Relaxed point defects in HgS39Mg38 (P4)

Each is one defect in a periodic cell, named by the atoms that it adds and removes. Nearby atoms may have rearranged, and its site needn't be the most stable one. Unless it was free, the lattice is the bulk crystal's, which may come from another functional.

One interstitial Cu atom (CuHgMg38S39, net moment 1 μB), relaxed in r2SCAN with the lattice free:
79
Lattice="0.0002 -0.0001 -10.3862 -0.0193 11.6305 0.0001 11.6359 11.6113 10.3861" pbc="T T T"
S -0.007 5.808 -10.238
S 2.328 4.674 -7.699
S 1.152 8.16 -7.652
Mg 1.215 2.43 -7.645
Mg -0.007 5.808 -7.641
Mg 2.479 10.376 -7.645
Hg -0.017 11.623 -6.566
S 1.195 2.375 -5.081
S -0.007 5.807 -5.062
S 3.48 6.942 -5.057
S 2.382 10.413 -5.076
S 5.811 11.613 -5.059
S 4.64 15.103 -5.052
Mg 2.32 4.636 -5.043
Mg 1.138 8.174 -5.041
Mg 4.657 9.289 -5.039
Mg 3.435 12.755 -5.041
Mg 5.801 17.428 -5.049
Mg 1.137 2.26 -2.515
Mg -0.007 5.807 -2.465
Mg 3.488 6.968 -2.462
Mg 6.987 8.131 -2.458
Mg 2.277 10.474 -2.486
Mg 5.811 11.613 -2.464
Mg 4.634 15.095 -2.458
Mg 8.134 16.258 -2.462
S 2.308 4.618 -2.427
S 1.157 8.13 -2.445
S 4.65 9.29 -2.444
S 8.15 10.452 -2.447
S -0.016 11.622 -2.409
S 3.472 12.774 -2.447
S 6.973 13.936 -2.443
S 5.801 17.428 -2.448
Mg 2.343 4.687 0.113
S 3.503 6.978 0.141
S 7.025 8.133 0.142
Mg 1.171 8.17 0.138
Mg 4.664 9.299 0.127
Mg 8.166 10.478 0.139
Mg 3.454 12.747 0.139
Mg 6.957 13.927 0.128
S 4.596 15.093 0.142
Mg 10.451 15.058 0.138
S 8.118 16.247 0.141
Mg 5.801 17.428 0.138
Mg 9.278 18.539 0.113
S 1.058 2.12 0.184
S 2.331 10.45 0.196
S 5.812 11.613 0.152
S 9.294 12.775 0.198
S 10.563 21.107 0.184
Mg 3.507 6.976 2.739
Mg 7.005 8.112 2.742
S 4.721 9.262 2.727
S 8.184 10.458 2.739
Mg 5.811 11.613 2.749
S 3.437 12.769 2.739
Mg 9.143 12.85 2.742
S 6.901 13.963 2.727
Mg 4.616 15.114 2.742
S 10.469 15.066 2.735
Mg 8.115 16.25 2.739
S 5.801 17.428 2.73
S 9.293 18.552 2.687
Mg 10.406 20.796 2.741
S 6.981 8.122 5.334
Mg 8.187 10.471 5.345
S 9.239 12.813 5.31
Mg 6.964 13.937 5.348
Mg 10.483 15.052 5.345
S 8.141 16.284 5.329
Mg 9.302 18.59 5.343
S 10.427 20.851 5.305
Mg 9.345 12.751 7.899
S 10.465 15.096 7.942
Mg 10.485 20.965 7.871
S 9.313 18.608 7.959
Cu 11.629 11.608 10.308
